Relaxed surfaces of Rh2Ni13O16 (R-3m)

Miller indices refer to the conventional cell with roughly a = 5.9 Å, c = 28.9 Å. A slab's termination, or an adsorbate's site, needn't be the most stable one. Unless it was free, the lattice is the bulk crystal's, which may come from another functional.

A (10-14) slab (26 Ni, 32 O and 4 Rh atoms, net moment 4 μB), relaxed in r2SCAN+U with the first 31 atoms held:
62
Lattice="5.9445 0 0 0 11.8666 0 0 0 20.7759" pbc="T T F"
Rh 0 0.014 8.186
O 1.508 1.493 8.205
O 4.436 1.493 8.205
Ni 0 2.955 8.204
Ni 2.972 2.955 8.204
O 1.508 4.418 8.203
O 4.436 4.418 8.203
Rh 0 5.897 8.222
Ni 2.972 5.987 8.19
O 1.402 7.322 8.203
O 4.543 7.322 8.203
Ni 0 8.889 8.204
O 1.402 10.455 8.205
O 4.543 10.455 8.205
Ni 2.972 11.79 8.218
O 0 11.86 10.185
Ni 1.463 1.435 10.35
Ni 4.481 1.435 10.35
O 0 2.957 10.306
O 2.972 2.96 10.273
Ni 1.486 4.444 10.304
Ni 4.458 4.444 10.304
O 0 5.929 10.334
O 2.972 5.932 10.301
Ni 1.509 7.453 10.258
Ni 4.436 7.453 10.258
O 0 8.898 10.301
Ni 1.486 10.378 10.304
Ni 4.458 10.378 10.304
O 2.972 11.857 10.307
O 2.972 8.896 10.422
O 2.966 8.885 5.875
O 5.942 0 6.093
Ni 1.497 1.455 6.136
Ni 4.444 1.455 6.136
O 2.971 2.957 6.147
O 5.943 2.96 6.134
Ni 1.498 4.433 6.136
Ni 4.445 4.433 6.136
O 2.97 5.915 6.142
O 5.942 5.904 6.181
Ni 1.54 7.483 6.171
Ni 4.395 7.485 6.172
O 5.941 8.88 6.156
Ni 1.533 10.304 6.172
Ni 4.403 10.301 6.173
O 2.97 11.854 6.151
Ni 2.972 5.956 12.338
O 1.45 7.374 12.339
O 4.494 7.378 12.341
Ni -0.001 9.011 12.34
O 1.591 10.282 12.345
O 4.355 10.284 12.345
O 1.592 1.595 12.355
O 4.354 1.594 12.356
Ni 0.001 2.88 12.365
Rh 2.973 3.005 12.359
O 1.456 4.485 12.36
O 4.49 4.487 12.36
Ni 5.944 5.95 12.368
Rh 2.973 8.866 12.401
Ni 2.971 11.848 12.366

A (10-14) slab (26 Ni, 32 O and 4 Rh atoms, net moment 4 μB), relaxed in r2SCAN+U with the first 15 atoms held:
62
Lattice="5.9445 0 0 0 11.8666 0 0 0 20.7759" pbc="T T F"
O 1.592 1.595 5.921
O 4.354 1.594 5.92
Ni 0.001 2.88 5.911
Rh 2.973 3.005 5.917
O 1.456 4.485 5.916
O 4.49 4.487 5.915
Ni 2.972 5.956 5.938
Ni 5.944 5.95 5.908
O 1.45 7.374 5.937
O 4.494 7.378 5.935
Rh 2.973 8.866 5.875
Ni -0.001 9.011 5.935
O 1.591 10.282 5.931
O 4.355 10.284 5.931
Ni 2.971 11.848 5.91
O 2.973 8.871 7.827
Ni 1.456 1.424 7.927
Ni 4.49 1.423 7.926
O 2.973 2.998 7.921
O 0 2.961 7.984
Ni 1.474 4.458 7.972
Ni 4.471 4.458 7.972
O 0 5.929 8.001
O 2.973 5.928 8.001
Ni 1.496 7.444 8.014
Ni 4.449 7.444 8.014
O 0 8.896 7.994
Ni 1.48 10.387 7.973
Ni 4.465 10.387 7.973
O 2.973 11.862 7.983
O 0 11.86 8.096
Rh 0 0.02 10.112
O 1.511 1.505 10.08
O 4.434 1.505 10.08
Ni 0 2.95 10.085
Ni 2.973 2.942 10.117
O 1.511 4.415 10.085
O 4.434 4.415 10.085
Rh 0 5.898 10.097
Ni 2.973 5.984 10.094
O 1.4 7.32 10.088
O 4.545 7.319 10.088
Ni 0 8.904 10.082
O 1.402 10.465 10.088
O 4.544 10.465 10.088
Ni 2.973 11.793 10.076
O 0 5.905 12.138
O 2.973 5.917 12.147
Ni 1.545 7.485 12.119
Ni 4.4 7.485 12.119
O 0 8.886 12.131
Ni 1.539 10.303 12.12
Ni 4.406 10.303 12.12
O 2.973 11.859 12.14
O 0 0.005 12.195
Ni 1.497 1.459 12.159
Ni 4.448 1.459 12.159
O 0 2.959 12.158
O 2.973 2.956 12.159
Ni 1.498 4.438 12.159
Ni 4.447 4.438 12.159
O 2.973 8.888 12.416

A (10-14) slab with H2O added as an adsorbate (2 H, 26 Ni, 33 O and 4 Rh atoms, net moment 4 μB), relaxed in r2SCAN+U with the first 15 atoms held:
65
Lattice="5.9445 0 0 0 11.8666 0 0 0 20.7759" pbc="T T F"
O 1.592 1.595 5.921
O 4.354 1.594 5.92
Ni 0.001 2.88 5.911
Rh 2.973 3.005 5.917
O 1.456 4.485 5.916
O 4.49 4.487 5.915
Ni 2.972 5.956 5.938
Ni 5.944 5.95 5.908
O 1.45 7.374 5.937
O 4.494 7.378 5.935
Rh 2.973 8.866 5.875
Ni -0.001 9.011 5.935
O 1.591 10.282 5.931
O 4.355 10.284 5.931
Ni 2.971 11.848 5.91
O 2.973 8.871 7.828
Ni 1.456 1.423 7.925
Ni 4.49 1.422 7.924
O 2.972 2.994 7.923
O 0 2.959 7.982
Ni 1.474 4.458 7.971
Ni 4.47 4.458 7.97
O 0.002 5.931 8.001
O 2.971 5.929 8.001
Ni 1.496 7.445 8.022
Ni 4.449 7.445 8.013
O 0.001 8.896 7.998
Ni 1.481 10.384 7.971
Ni 4.466 10.384 7.974
O 2.973 11.86 7.983
O 0.001 11.858 8.097
Rh 0.002 0.018 10.109
O 1.512 1.502 10.077
O 4.435 1.5 10.079
Ni 2.971 2.942 10.108
Ni 5.944 2.948 10.081
O 1.505 4.412 10.084
O 4.431 4.407 10.076
Rh 5.939 5.896 10.094
Ni 2.965 5.987 10.094
O 1.396 7.32 10.112
O 4.542 7.323 10.088
Ni 0.006 8.898 10.092
O 1.406 10.462 10.087
O 4.545 10.463 10.09
Ni 2.975 11.794 10.073
O 2.984 5.902 12.133
O 5.927 5.89 12.129
Ni 4.388 7.479 12.106
O 5.931 8.9 12.148
Ni 1.541 10.312 12.105
Ni 4.422 10.325 12.127
O 2.972 11.864 12.141
O 0.005 0.007 12.198
Ni 1.498 1.464 12.155
Ni 4.448 1.465 12.155
O 0 2.954 12.157
O 2.97 2.952 12.154
Ni 1.498 4.434 12.158
Ni 4.441 4.432 12.153
Ni 1.494 7.424 12.208
O 3.004 8.926 12.485
H 2.334 8.339 13.988
O 1.666 7.673 14.314
H 0.888 8.194 14.545

A (10-14) slab with H2O added as an adsorbate (2 H, 26 Ni, 33 O and 4 Rh atoms, net moment 4 μB), relaxed in r2SCAN+U with the first 16 atoms held:
65
Lattice="5.9445 0 0 0 11.8666 0 0 0 20.7759" pbc="T T F"
O 2.966 8.885 5.875
O 5.942 0 6.093
Ni 1.497 1.455 6.136
Ni 4.444 1.455 6.136
O 2.971 2.957 6.147
O 5.943 2.96 6.134
Ni 1.498 4.433 6.136
Ni 4.445 4.433 6.136
O 2.97 5.915 6.142
O 5.942 5.904 6.181
Ni 1.54 7.483 6.171
Ni 4.395 7.485 6.172
O 5.941 8.88 6.156
Ni 1.533 10.304 6.172
Ni 4.403 10.301 6.173
O 2.97 11.854 6.151
Rh 5.942 0.015 8.185
O 1.51 1.501 8.217
O 4.429 1.502 8.216
Ni 2.97 2.942 8.186
Ni 5.942 2.948 8.208
O 1.51 4.41 8.212
O 4.431 4.41 8.212
Rh 5.942 5.897 8.206
Ni 2.97 5.986 8.196
O 1.396 7.319 8.203
O 4.543 7.319 8.203
Ni 5.942 8.902 8.209
O 1.399 10.463 8.208
O 4.54 10.462 8.209
Ni 2.97 11.787 8.219
O 5.942 11.854 10.201
O 5.943 2.957 10.308
Ni 1.473 4.458 10.323
Ni 4.468 4.458 10.322
O 2.971 5.922 10.284
O 5.943 5.928 10.294
Ni 1.503 7.453 10.274
Ni 4.438 7.454 10.277
O 5.941 8.906 10.295
Ni 1.488 10.374 10.334
Ni 4.453 10.374 10.335
O 2.972 11.858 10.315
Ni 1.452 1.424 10.367
Ni 4.488 1.423 10.369
O 2.97 2.992 10.405
O 2.97 8.871 10.486
Ni 2.973 5.966 12.334
O 1.444 7.381 12.344
O 4.506 7.38 12.346
Ni 0.004 8.992 12.335
Ni 2.964 0.011 12.366
O 1.586 1.599 12.378
O 4.352 1.598 12.38
Ni 5.942 2.892 12.37
Rh 2.97 3.016 12.409
O 1.447 4.499 12.377
O 4.495 4.498 12.376
Ni 0.001 5.954 12.373
O 1.587 10.291 12.407
O 4.361 10.292 12.418
Rh 2.975 8.87 12.48
H 3.763 9.881 14.489
O 3.037 9.242 14.608
H 2.238 9.793 14.643

A (10-14) slab with H2O added as an adsorbate (2 H, 26 Ni, 33 O and 4 Rh atoms, net moment 4 μB), relaxed in r2SCAN+U with the first 15 atoms held:
65
Lattice="5.9445 0 0 0 11.8666 0 0 0 20.7759" pbc="T T F"
O 1.592 1.595 5.921
O 4.354 1.594 5.92
Ni 0.001 2.88 5.911
Rh 2.973 3.005 5.917
O 1.456 4.485 5.916
O 4.49 4.487 5.915
Ni 2.972 5.956 5.938
Ni 5.944 5.95 5.908
O 1.45 7.374 5.937
O 4.494 7.378 5.935
Rh 2.973 8.866 5.875
Ni -0.001 9.011 5.935
O 1.591 10.282 5.931
O 4.355 10.284 5.931
Ni 2.971 11.848 5.91
O 2.973 8.871 7.828
Ni 1.455 1.421 7.926
Ni 4.489 1.42 7.926
O 2.972 2.997 7.922
O 0.001 2.96 7.983
Ni 1.475 4.457 7.969
Ni 4.471 4.457 7.969
O 0.001 5.929 8
O 2.973 5.928 7.999
Ni 1.498 7.445 8.012
Ni 4.45 7.446 8.014
O 0.002 8.897 7.995
Ni 1.481 10.386 7.98
Ni 4.465 10.387 7.973
O 2.971 11.86 7.987
O 0.002 11.856 8.095
Rh 5.938 0.023 10.111
O 1.507 1.505 10.082
O 4.429 1.51 10.073
Ni 2.971 2.943 10.112
Ni 5.944 2.951 10.081
O 1.512 4.415 10.083
O 4.436 4.417 10.083
Rh 0.003 5.897 10.093
Ni 2.976 5.983 10.091
O 1.405 7.319 10.086
O 4.546 7.316 10.086
Ni 0.007 8.906 10.083
O 1.396 10.467 10.116
O 4.537 10.466 10.088
Ni 2.964 11.788 10.086
O 0.004 5.902 12.135
O 2.973 5.911 12.147
Ni 1.548 7.484 12.109
Ni 4.422 7.463 12.125
O 5.936 8.872 12.119
Ni 4.419 10.303 12.106
O 2.985 0.012 12.159
O 5.926 0.023 12.192
Ni 1.494 1.47 12.153
Ni 4.446 1.469 12.153
O 0.001 2.964 12.158
O 2.97 2.96 12.16
Ni 1.5 4.438 12.156
Ni 4.446 4.435 12.155
Ni 1.489 10.346 12.211
O 3.012 8.854 12.477
H 2.437 9.498 13.986
O 1.768 10.163 14.317
H 2.291 10.94 14.546

A (10-14) slab with H2O added as an adsorbate (2 H, 26 Ni, 33 O and 4 Rh atoms, net moment 4 μB), relaxed in r2SCAN+U with the first 15 atoms held:
65
Lattice="5.9445 0 0 0 11.8666 0 0 0 20.7759" pbc="T T F"
O 1.592 1.595 5.921
O 4.354 1.594 5.92
Ni 0.001 2.88 5.911
Rh 2.973 3.005 5.917
O 1.456 4.485 5.916
O 4.49 4.487 5.915
Ni 2.972 5.956 5.938
Ni 5.944 5.95 5.908
O 1.45 7.374 5.937
O 4.494 7.378 5.935
Rh 2.973 8.866 5.875
Ni -0.001 9.011 5.935
O 1.591 10.282 5.931
O 4.355 10.284 5.931
Ni 2.971 11.848 5.91
O 2.973 8.871 7.827
Ni 1.456 1.424 7.926
Ni 4.489 1.424 7.925
O 2.973 2.999 7.921
O 0.001 2.962 7.984
Ni 1.475 4.457 7.977
Ni 4.471 4.459 7.972
O 0.002 5.927 8.006
O 2.973 5.928 8.006
Ni 1.498 7.443 8.014
Ni 4.449 7.444 8.014
O 0.001 8.896 7.993
Ni 1.481 10.387 7.971
Ni 4.465 10.388 7.971
O 2.972 11.861 7.981
O 0.001 11.859 8.093
Rh 0.002 0.02 10.108
O 1.511 1.501 10.076
O 4.435 1.501 10.068
Ni 2.971 2.944 10.114
Ni 0.002 2.95 10.082
O 1.51 4.417 10.102
O 4.431 4.425 10.086
Rh 0.002 5.899 10.101
Ni 2.972 5.98 10.106
O 1.405 7.319 10.088
O 4.545 7.321 10.084
Ni 0.001 8.908 10.076
O 1.404 10.464 10.085
O 4.544 10.464 10.085
Ni 2.974 11.795 10.071
O 2.991 2.942 12.14
O 5.929 2.939 12.145
Ni 4.456 4.421 12.145
O 5.936 5.924 12.142
Ni 1.551 7.513 12.099
Ni 4.414 7.497 12.112
O 0.007 8.896 12.129
Ni 1.541 10.318 12.119
Ni 4.41 10.313 12.117
O 2.973 11.857 12.137
O 0.005 0 12.194
Ni 1.501 1.463 12.156
Ni 4.449 1.457 12.151
Ni 1.492 4.413 12.228
O 3.004 5.951 12.194
O 2.976 8.898 12.422
H 2.37 5.477 13.995
O 1.746 4.794 14.318
H 0.954 5.281 14.576

A (10-14) slab with H2O added as an adsorbate (2 H, 26 Ni, 33 O and 4 Rh atoms, net moment 4 μB), relaxed in r2SCAN+U with the first 16 atoms held:
65
Lattice="5.9445 0 0 0 11.8666 0 0 0 20.7759" pbc="T T F"
O 2.966 8.885 5.875
O 5.942 0 6.093
Ni 1.497 1.455 6.136
Ni 4.444 1.455 6.136
O 2.971 2.957 6.147
O 5.943 2.96 6.134
Ni 1.498 4.433 6.136
Ni 4.445 4.433 6.136
O 2.97 5.915 6.142
O 5.942 5.904 6.181
Ni 1.54 7.483 6.171
Ni 4.395 7.485 6.172
O 5.941 8.88 6.156
Ni 1.533 10.304 6.172
Ni 4.403 10.301 6.173
O 2.97 11.854 6.151
Rh 5.942 0.017 8.183
O 1.507 1.497 8.217
O 4.433 1.498 8.216
Ni 2.97 2.945 8.201
Ni 5.942 2.946 8.204
O 1.505 4.416 8.207
O 4.435 4.415 8.207
Rh 5.942 5.898 8.205
Ni 2.97 5.986 8.194
O 1.398 7.322 8.207
O 4.541 7.322 8.206
Ni 5.942 8.901 8.207
O 1.4 10.461 8.208
O 4.539 10.461 8.207
Ni 2.969 11.792 8.217
O 5.942 11.861 10.2
O 5.943 2.946 10.302
Ni 1.478 4.447 10.312
Ni 4.462 4.448 10.312
O 2.969 5.929 10.282
O 5.942 5.928 10.295
Ni 1.495 7.441 10.28
Ni 4.445 7.441 10.28
O 5.942 8.895 10.296
Ni 1.476 10.381 10.322
Ni 4.463 10.381 10.321
O 2.969 11.858 10.313
Ni 1.461 1.429 10.373
Ni 4.477 1.43 10.372
O 2.971 2.987 10.373
O 2.97 8.868 10.495
Ni 5.937 2.902 12.348
Ni 2.969 5.938 12.331
Ni 5.943 8.996 12.346
O 1.577 1.58 12.416
O 4.357 1.58 12.41
Rh 2.967 2.999 12.436
O 1.439 4.485 12.356
O 4.496 4.485 12.356
Ni 5.941 5.942 12.373
O 1.445 7.366 12.359
O 4.495 7.366 12.359
Rh 2.971 8.853 12.45
O 1.588 10.273 12.37
O 4.353 10.273 12.369
Ni 2.973 11.827 12.361
H 2.177 2.02 14.434
H 3.705 2.058 14.529
O 2.926 2.641 14.52

A (10-14) slab with H2O added as an adsorbate (2 H, 26 Ni, 33 O and 4 Rh atoms, net moment 4 μB), relaxed in r2SCAN+U with the first 16 atoms held:
65
Lattice="5.9445 0 0 0 11.8666 0 0 0 20.7759" pbc="T T F"
O 2.966 8.885 5.875
O 5.942 0 6.093
Ni 1.497 1.455 6.136
Ni 4.444 1.455 6.136
O 2.971 2.957 6.147
O 5.943 2.96 6.134
Ni 1.498 4.433 6.136
Ni 4.445 4.433 6.136
O 2.97 5.915 6.142
O 5.942 5.904 6.181
Ni 1.54 7.483 6.171
Ni 4.395 7.485 6.172
O 5.941 8.88 6.156
Ni 1.533 10.304 6.172
Ni 4.403 10.301 6.173
O 2.97 11.854 6.151
Rh 5.941 0.014 8.181
O 1.501 1.489 8.214
O 4.438 1.491 8.207
Ni 2.966 2.947 8.208
Ni 5.938 2.95 8.2
O 1.496 4.421 8.204
O 4.437 4.422 8.206
Rh 5.94 5.901 8.208
Ni 2.967 5.987 8.194
O 1.399 7.324 8.209
O 4.539 7.327 8.21
Ni 0.005 8.899 8.207
O 1.406 10.462 8.212
O 4.538 10.457 8.208
Ni 2.974 11.791 8.214
O 5.942 0.001 10.202
Ni 1.454 1.433 10.329
O 2.936 2.947 10.309
O 5.935 2.947 10.304
Ni 1.473 4.44 10.316
Ni 4.425 4.437 10.302
O 2.959 5.932 10.287
O 5.928 5.923 10.305
Ni 1.501 7.443 10.279
Ni 4.449 7.437 10.283
O 0.016 8.898 10.3
Ni 1.494 10.394 10.334
Ni 4.483 10.37 10.301
O 2.974 11.865 10.327
Ni 4.461 1.461 10.367
O 2.986 8.877 10.502
O 4.421 4.473 12.34
Ni 2.948 5.941 12.347
Ni 0.055 8.996 12.35
O 1.44 1.606 12.429
O 4.349 1.602 12.406
Ni 5.856 3.014 12.357
O 1.397 4.508 12.354
Ni 5.934 5.962 12.389
O 1.454 7.4 12.36
O 4.495 7.357 12.359
O 1.653 10.319 12.383
O 4.428 10.251 12.362
Ni 3.181 11.804 12.355
Rh 2.936 3.025 12.521
Rh 3.008 8.861 12.457
H 1.18 1.067 13.191
O 2.842 3.036 14.47
H 3.619 2.559 14.786

A (10-14) slab with NH3 added as an adsorbate (3 H, 1 N, 26 Ni, 32 O and 4 Rh atoms, net moment 4 μB), relaxed in r2SCAN+U with the first 16 atoms held:
66
Lattice="5.9445 0 0 0 11.8666 0 0 0 20.7759" pbc="T T F"
O 2.966 8.885 5.875
O 5.942 0 6.093
Ni 1.497 1.455 6.136
Ni 4.444 1.455 6.136
O 2.971 2.957 6.147
O 5.943 2.96 6.134
Ni 1.498 4.433 6.136
Ni 4.445 4.433 6.136
O 2.97 5.915 6.142
O 5.942 5.904 6.181
Ni 1.54 7.483 6.171
Ni 4.395 7.485 6.172
O 5.941 8.88 6.156
Ni 1.533 10.304 6.172
Ni 4.403 10.301 6.173
O 2.97 11.854 6.151
Rh 5.942 0.016 8.182
O 1.504 1.496 8.212
O 4.435 1.496 8.212
Ni 2.97 2.945 8.206
Ni 5.942 2.948 8.203
O 1.503 4.419 8.209
O 4.436 4.418 8.209
Rh 5.942 5.898 8.206
Ni 2.97 5.984 8.193
O 1.399 7.322 8.208
O 4.54 7.322 8.208
Ni 5.942 8.902 8.207
O 1.401 10.46 8.208
O 4.539 10.459 8.208
Ni 2.97 11.791 8.215
O 5.942 11.862 10.199
O 5.941 2.958 10.302
Ni 1.482 4.443 10.317
Ni 4.458 4.443 10.318
O 2.971 5.928 10.284
O 5.942 5.926 10.298
Ni 1.495 7.444 10.278
Ni 4.445 7.444 10.278
O 5.942 8.896 10.298
Ni 1.477 10.386 10.321
Ni 4.463 10.386 10.321
O 2.971 11.855 10.309
Ni 1.465 1.434 10.365
Ni 4.475 1.434 10.365
O 2.969 2.982 10.351
O 2.97 8.869 10.496
Ni 0.002 2.881 12.342
Ni 2.971 5.951 12.321
Ni 5.942 9.007 12.343
O 1.581 1.581 12.393
O 4.365 1.58 12.395
O 1.444 4.493 12.379
O 4.499 4.496 12.385
Ni 5.944 5.948 12.366
O 1.446 7.372 12.364
O 4.495 7.373 12.364
O 1.586 10.279 12.373
O 4.352 10.28 12.374
Ni 2.968 11.845 12.359
Rh 2.974 3.002 12.456
Rh 2.97 8.863 12.45
N 3.01 2.825 14.484
H 3.782 2.19 14.676
H 2.145 2.382 14.784
H 3.146 3.692 14.99

A (10-14) slab with NH3 added as an adsorbate (3 H, 1 N, 26 Ni, 32 O and 4 Rh atoms, net moment 4 μB), relaxed in r2SCAN+U with the first 16 atoms held:
66
Lattice="5.9445 0 0 0 11.8666 0 0 0 20.7759" pbc="T T F"
O 2.966 8.885 5.875
O 5.942 0 6.093
Ni 1.497 1.455 6.136
Ni 4.444 1.455 6.136
O 2.971 2.957 6.147
O 5.943 2.96 6.134
Ni 1.498 4.433 6.136
Ni 4.445 4.433 6.136
O 2.97 5.915 6.142
O 5.942 5.904 6.181
Ni 1.54 7.483 6.171
Ni 4.395 7.485 6.172
O 5.941 8.88 6.156
Ni 1.533 10.304 6.172
Ni 4.403 10.301 6.173
O 2.97 11.854 6.151
Rh 5.941 0.017 8.186
O 1.511 1.501 8.218
O 4.429 1.501 8.217
Ni 2.97 2.938 8.187
Ni 5.942 2.945 8.207
O 1.51 4.413 8.209
O 4.431 4.413 8.209
Rh 5.942 5.896 8.204
Ni 2.97 5.983 8.193
O 1.398 7.318 8.204
O 4.542 7.318 8.204
Ni 5.942 8.904 8.207
O 1.4 10.463 8.209
O 4.539 10.463 8.209
Ni 2.97 11.789 8.229
O 5.941 11.859 10.202
O 5.942 2.966 10.296
Ni 1.474 4.455 10.316
Ni 4.467 4.454 10.315
O 2.97 5.926 10.281
O 5.942 5.928 10.292
Ni 1.496 7.445 10.275
Ni 4.445 7.445 10.274
O 5.942 8.889 10.285
Ni 1.479 10.388 10.334
Ni 4.46 10.387 10.337
O 2.97 11.86 10.337
Ni 1.456 1.419 10.378
Ni 4.482 1.42 10.383
O 2.971 2.999 10.392
O 2.971 8.865 10.491
Ni 2.969 5.952 12.328
Ni 5.94 8.983 12.334
O 1.563 1.63 12.38
O 4.375 1.631 12.386
Ni 5.941 2.909 12.356
Rh 2.968 3.02 12.405
O 1.447 4.506 12.374
O 4.492 4.503 12.376
Ni 5.941 5.946 12.363
O 1.444 7.361 12.355
O 4.495 7.363 12.359
Rh 2.969 8.849 12.446
O 1.564 10.244 12.37
O 4.373 10.247 12.373
Ni 2.967 11.845 12.471
N 2.945 0.042 14.52
H 1.995 0.212 14.825
H 3.54 0.808 14.812
H 3.288 11.054 14.94

A (10-14) slab with NH3 added as an adsorbate (3 H, 1 N, 26 Ni, 32 O and 4 Rh atoms, net moment 4 μB), relaxed in r2SCAN+U with the first 15 atoms held:
66
Lattice="5.9445 0 0 0 11.8666 0 0 0 20.7759" pbc="T T F"
O 1.592 1.595 5.921
O 4.354 1.594 5.92
Ni 0.001 2.88 5.911
Rh 2.973 3.005 5.917
O 1.456 4.485 5.916
O 4.49 4.487 5.915
Ni 2.972 5.956 5.938
Ni 5.944 5.95 5.908
O 1.45 7.374 5.937
O 4.494 7.378 5.935
Rh 2.973 8.866 5.875
Ni -0.001 9.011 5.935
O 1.591 10.282 5.931
O 4.355 10.284 5.931
Ni 2.971 11.848 5.91
O 2.972 8.872 7.827
Ni 1.455 1.426 7.926
Ni 4.488 1.426 7.926
O 2.973 2.997 7.919
O 0.001 2.962 7.986
Ni 1.476 4.457 7.98
Ni 4.472 4.458 7.972
O 0.004 5.925 8.003
O 2.973 5.927 8.003
Ni 1.497 7.443 8.013
Ni 4.448 7.443 8.012
O 0.001 8.897 7.993
Ni 1.48 10.387 7.971
Ni 4.464 10.388 7.971
O 2.971 11.861 7.982
O 0 11.861 8.096
Rh 5.944 0.02 10.109
O 1.51 1.503 10.078
O 4.43 1.501 10.069
Ni 2.965 2.948 10.129
Ni 0.003 2.954 10.088
O 1.509 4.417 10.111
O 4.432 4.418 10.084
Rh 0 5.899 10.101
Ni 2.968 5.981 10.101
O 1.399 7.323 10.087
O 4.545 7.324 10.076
Ni -0.001 8.906 10.077
O 1.402 10.466 10.086
O 4.543 10.465 10.086
Ni 2.972 11.794 10.071
Ni 1.495 1.458 12.145
Ni 4.447 1.454 12.146
Ni 4.448 4.434 12.137
O 5.925 5.931 12.139
Ni 1.551 7.498 12.102
Ni 4.407 7.491 12.104
O 0.005 8.893 12.133
Ni 1.538 10.31 12.117
Ni 4.408 10.306 12.115
O 2.97 11.854 12.142
O 2.991 2.932 12.169
O 5.919 2.933 12.156
O 3.001 5.95 12.156
O 0.003 11.863 12.201
Ni 1.493 4.443 12.278
O 2.972 8.897 12.432
N 1.57 4.548 14.354
H 2.176 5.338 14.547
H 1.983 3.716 14.758
H 0.676 4.714 14.8

A (10-14) slab with NH3 added as an adsorbate (3 H, 1 N, 26 Ni, 32 O and 4 Rh atoms, net moment 4 μB), relaxed in r2SCAN+U with the first 16 atoms held:
66
Lattice="5.9445 0 0 0 11.8666 0 0 0 20.7759" pbc="T T F"
O 2.966 8.885 5.875
O 5.942 0 6.093
Ni 1.497 1.455 6.136
Ni 4.444 1.455 6.136
O 2.971 2.957 6.147
O 5.943 2.96 6.134
Ni 1.498 4.433 6.136
Ni 4.445 4.433 6.136
O 2.97 5.915 6.142
O 5.942 5.904 6.181
Ni 1.54 7.483 6.171
Ni 4.395 7.485 6.172
O 5.941 8.88 6.156
Ni 1.533 10.304 6.172
Ni 4.403 10.301 6.173
O 2.97 11.854 6.151
Rh 5.942 0.015 8.184
O 1.51 1.503 8.216
O 4.43 1.503 8.216
Ni 2.97 2.941 8.185
Ni 5.943 2.948 8.208
O 1.51 4.411 8.213
O 4.43 4.41 8.213
Rh 5.942 5.898 8.207
Ni 2.97 5.987 8.196
O 1.396 7.319 8.204
O 4.543 7.319 8.204
Ni 5.942 8.901 8.209
O 1.399 10.462 8.205
O 4.541 10.462 8.205
Ni 2.97 11.786 8.219
O 5.942 11.853 10.199
O 5.943 2.957 10.309
Ni 1.473 4.457 10.322
Ni 4.468 4.456 10.322
O 2.971 5.922 10.285
O 5.942 5.93 10.297
Ni 1.507 7.459 10.28
Ni 4.433 7.46 10.281
O 5.941 8.897 10.294
Ni 1.492 10.368 10.329
Ni 4.447 10.368 10.328
O 2.97 11.863 10.31
Ni 1.452 1.419 10.368
Ni 4.488 1.419 10.368
O 2.97 2.994 10.405
O 2.969 8.875 10.479
Ni 2.971 5.959 12.326
Ni 0 9.009 12.329
O 1.587 1.594 12.383
O 4.354 1.594 12.382
Ni 5.943 2.886 12.367
Rh 2.97 3.009 12.41
O 1.447 4.495 12.381
O 4.495 4.494 12.381
Ni 0 5.951 12.368
O 1.444 7.374 12.369
O 4.499 7.372 12.373
O 1.581 10.293 12.392
O 4.361 10.293 12.392
Ni 2.969 11.862 12.365
Rh 2.973 8.871 12.502
N 3.001 9.078 14.578
H 3.793 9.686 14.776
H 2.153 9.567 14.853
H 3.088 8.229 15.123

A (10-14) slab with NH3 added as an adsorbate (3 H, 1 N, 26 Ni, 32 O and 4 Rh atoms, net moment 4 μB), relaxed in r2SCAN+U with the first 15 atoms held:
66
Lattice="5.9445 0 0 0 11.8666 0 0 0 20.7759" pbc="T T F"
O 1.592 1.595 5.921
O 4.354 1.594 5.92
Ni 0.001 2.88 5.911
Rh 2.973 3.005 5.917
O 1.456 4.485 5.916
O 4.49 4.487 5.915
Ni 2.972 5.956 5.938
Ni 5.944 5.95 5.908
O 1.45 7.374 5.937
O 4.494 7.378 5.935
Rh 2.973 8.866 5.875
Ni -0.001 9.011 5.935
O 1.591 10.282 5.931
O 4.355 10.284 5.931
Ni 2.971 11.848 5.91
O 2.972 8.872 7.827
Ni 1.458 1.426 7.935
Ni 4.492 1.423 7.926
O 2.973 2.996 7.923
O 0.002 2.96 7.986
Ni 1.474 4.456 7.97
Ni 4.471 4.455 7.971
O 0 5.928 8.002
O 2.972 5.929 7.999
Ni 1.497 7.445 8.012
Ni 4.448 7.445 8.012
O 0.001 8.897 7.993
Ni 1.481 10.389 7.972
Ni 4.466 10.39 7.972
O 2.973 11.863 7.986
O 0.006 11.864 8.101
Rh 5.944 0.017 10.117
O 1.51 1.501 10.108
O 4.435 1.503 10.079
Ni 0.005 2.945 10.092
Ni 2.966 2.937 10.122
O 1.51 4.418 10.084
O 4.433 4.419 10.076
Rh 0 5.898 10.093
Ni 2.972 5.984 10.089
O 1.4 7.32 10.085
O 4.544 7.32 10.086
Ni 5.943 8.902 10.077
O 1.4 10.462 10.087
O 4.543 10.46 10.076
Ni 2.967 11.796 10.081
Ni 4.442 1.461 12.135
Ni 1.497 4.437 12.146
Ni 4.446 4.443 12.147
O 0.003 5.913 12.138
O 2.969 5.922 12.15
Ni 1.544 7.479 12.115
Ni 4.399 7.483 12.113
O 0.003 8.878 12.133
Ni 1.542 10.291 12.103
Ni 4.411 10.298 12.108
O 2.995 11.826 12.147
O 2.991 2.979 12.163
O 5.92 2.982 12.163
O 5.916 11.842 12.201
Ni 1.489 1.457 12.28
O 2.971 8.881 12.433
N 1.544 1.339 14.354
H 2.252 0.642 14.558
H 0.66 1.004 14.715
H 1.787 2.201 14.826
